Relaxed structures from a DFT study of these cases:
- Sc on Al's site paired with interstitial Al in Al3Sc (Pm-3m)
- interstitial Sc in Al3Sc (Pm-3m)
- Al vacancy in Al3Sc (Pm-3m)
- Al on Sc's site in Al3Sc (Pm-3m)
- Sc vacancy in Al3Sc (Pm-3m)
- Sc on Al's site in Al3Sc (Pm-3m)

They can include metastable forms and reference structures, such as a clean host or a free molecule. Learned potentials proposed many of the starting structures, and made any amorphous part.

A periodic cell (Al82Sc26), relaxed in r2SCAN:
108
Lattice="12.2599 0 0 0 12.2599 0 0 0 12.2599" pbc="T T T"
Sc 4.121 0.002 0
Sc 8.138 0.002 0
Al 12.258 0.003 0
Al 2.003 2.005 0
Al 10.256 2.006 0
Al 6.129 2.052 0
Sc 0 4.123 0
Sc 4.085 4.087 0
Sc 8.174 4.087 0
Al 2.051 6.132 0
Al 6.13 6.132 0
Al 10.209 6.132 0
Sc 0 8.139 0
Sc 4.085 8.176 0
Sc 8.174 8.176 0
Al 6.13 10.211 0
Al 2.002 10.259 0
Al 10.257 10.258 0
Al 2.003 0.002 2.003
Al 10.256 0.002 2.004
Al 0 2.006 2.004
Al 4.079 2.036 2.034
Al 8.18 2.036 2.034
Al 2.034 4.081 2.034
Al 6.13 4.087 2.043
Al 10.225 4.081 2.034
Al 4.086 6.131 2.043
Al 8.174 6.131 2.043
Al 2.034 8.182 2.034
Al 6.13 8.176 2.043
Al 10.225 8.182 2.034
Al 4.079 10.227 2.034
Al 8.18 10.227 2.034
Al 0 10.258 2.003
Al 6.13 0.002 2.05
Al 0 6.131 2.051
Sc 0 0.002 4.122
Sc 4.085 0.002 4.085
Sc 8.174 0.002 4.085
Al 2.034 2.036 4.079
Al 6.13 2.045 4.086
Al 10.225 2.036 4.079
Sc 0 4.087 4.085
Sc 4.079 4.081 4.079
Sc 8.18 4.081 4.079
Al 2.043 6.131 4.086
Al 6.13 6.131 4.085
Al 10.216 6.131 4.086
Sc 0 8.176 4.085
Sc 4.079 8.182 4.079
Sc 8.18 8.182 4.079
Al 2.034 10.227 4.079
Al 6.13 10.218 4.086
Al 10.225 10.227 4.079
Al 2.051 0.002 6.13
Al 6.13 0.002 6.13
Al 10.209 0.002 6.13
Al 4.086 2.045 6.13
Al 8.174 2.045 6.13
Al 0 2.052 6.13
Al 2.043 4.088 6.13
Al 6.13 4.087 6.13
Al 10.216 4.088 6.13
Al 0 6.132 6.13
Al 4.085 6.131 6.13
Al 8.174 6.131 6.13
Al 2.043 8.176 6.13
Al 6.13 8.176 6.13
Al 10.216 8.176 6.13
Al 0 10.21 6.13
Al 4.086 10.218 6.13
Al 8.174 10.218 6.13
Sc 0 0.002 8.138
Sc 4.085 0.002 8.174
Sc 8.175 0.002 8.175
Al 2.034 2.036 8.18
Al 6.13 2.045 8.174
Al 10.225 2.036 8.18
Sc 0 4.087 8.175
Sc 4.079 4.081 8.18
Sc 8.18 4.081 8.18
Al 2.043 6.131 8.174
Al 6.13 6.131 8.174
Al 10.216 6.131 8.174
Sc 0 8.176 8.175
Sc 4.079 8.182 8.181
Sc 8.18 8.182 8.181
Al 2.034 10.227 8.181
Al 6.13 10.218 8.174
Al 10.225 10.227 8.181
Al 6.13 0.002 10.209
Al 4.079 2.036 10.225
Al 8.18 2.036 10.225
Al 2.034 4.081 10.225
Al 6.13 4.087 10.216
Al 10.225 4.081 10.225
Al 0 6.132 10.209
Al 4.086 6.131 10.216
Al 8.174 6.131 10.216
Al 2.034 8.182 10.225
Al 6.13 8.176 10.216
Al 10.225 8.182 10.225
Al 4.079 10.227 10.225
Al 8.18 10.227 10.225
Al 2.003 0.002 10.257
Al 10.257 0.002 10.256
Al 0 2.005 10.256
Al 0 10.258 10.257

A periodic cell (Al80Sc28), relaxed in r2SCAN:
108
Lattice="12.2599 0 0 0 12.2599 0 0 0 12.2599" pbc="T T T"
Al 6.129 2.044 -0.001
Sc -0.001 8.174 0.006
Al 6.129 -0.001 2.044
Al 4.067 2.044 2.044
Al 8.191 2.044 2.044
Sc 12.258 2.044 2.044
Al 2.044 4.103 2.044
Al 6.129 4.088 2.044
Al 10.214 4.104 2.044
Al -0.001 6.122 2.044
Al 4.085 6.13 2.044
Al 8.172 6.13 2.044
Al 2.051 8.174 2.044
Al 6.129 8.174 2.044
Al 10.206 8.174 2.044
Al -0.001 10.225 2.044
Al 4.085 10.217 2.044
Al 8.172 10.217 2.044
Al 2.044 12.245 2.044
Al 10.214 12.244 2.044
Al 2.044 2.044 4.103
Al 6.129 2.044 4.088
Al 10.214 2.044 4.104
Sc -0.001 4.146 4.145
Sc 4.099 4.094 4.093
Sc 8.159 4.094 4.093
Al 2.054 6.139 4.089
Al 6.129 6.134 4.089
Al 10.204 6.14 4.089
Sc -0.001 8.174 4.081
Sc 4.09 8.174 4.089
Sc 8.168 8.174 4.089
Al 2.054 10.208 4.089
Al 6.129 10.213 4.089
Al 10.204 10.208 4.089
Sc 12.259 12.202 4.145
Sc 4.099 12.254 4.093
Sc 8.159 12.254 4.093
Al -0.001 2.044 6.122
Al 4.085 2.044 6.13
Al 8.172 2.044 6.13
Al 2.054 4.09 6.139
Al 6.129 4.089 6.134
Al 10.203 4.09 6.139
Al -0.001 6.145 6.144
Al 4.09 6.133 6.133
Al 8.168 6.133 6.133
Al 2.045 8.174 6.131
Al 6.129 8.174 6.132
Al 10.213 8.174 6.131
Al -0.001 10.203 6.144
Al 4.09 10.214 6.133
Al 8.168 10.214 6.133
Al 2.054 12.258 6.139
Al 6.129 12.259 6.134
Al 10.204 12.258 6.139
Sc -0.001 0.006 8.174
Sc 4.09 -0.001 8.174
Sc 8.168 -0.001 8.174
Al 2.051 2.044 8.174
Al 6.129 2.044 8.174
Al 10.206 2.044 8.174
Sc -0.001 4.082 8.174
Sc 4.09 4.089 8.174
Sc 8.168 4.089 8.174
Al 2.045 6.132 8.174
Al 6.129 6.132 8.174
Al 10.213 6.132 8.174
Sc -0.001 8.174 8.174
Sc 4.087 8.174 8.174
Sc 8.171 8.174 8.174
Al 2.045 10.216 8.174
Al 6.129 10.215 8.174
Al 10.213 10.216 8.174
Al 6.129 -0.001 10.213
Al -0.001 2.044 10.225
Al 4.085 2.044 10.217
Al 8.173 2.044 10.217
Al 2.054 4.09 10.208
Al 6.129 4.089 10.213
Al 10.204 4.09 10.208
Al -0.001 6.145 10.203
Al 4.09 6.133 10.214
Al 8.168 6.133 10.214
Al 2.045 8.174 10.216
Al 6.129 8.174 10.215
Al 10.213 8.174 10.216
Al -0.001 10.203 10.203
Al 4.09 10.214 10.214
Al 8.168 10.214 10.214
Al 2.054 12.258 10.208
Al 10.204 12.258 10.208
Al 2.044 2.044 12.244
Al 10.214 2.044 12.243
Sc -0.001 4.145 12.202
Sc -0.001 12.202 12.202
Sc 4.099 4.094 12.254
Sc 8.159 4.094 12.254
Al 2.054 6.139 12.258
Al 6.129 6.134 12.258
Al 10.204 6.14 12.258
Sc 4.09 8.174 12.259
Sc 8.168 8.174 12.259
Al 2.054 10.208 12.258
Al 6.129 10.213 12.258
Al 10.204 10.208 12.258
Sc 4.099 12.254 12.254
Sc 8.159 12.254 12.254
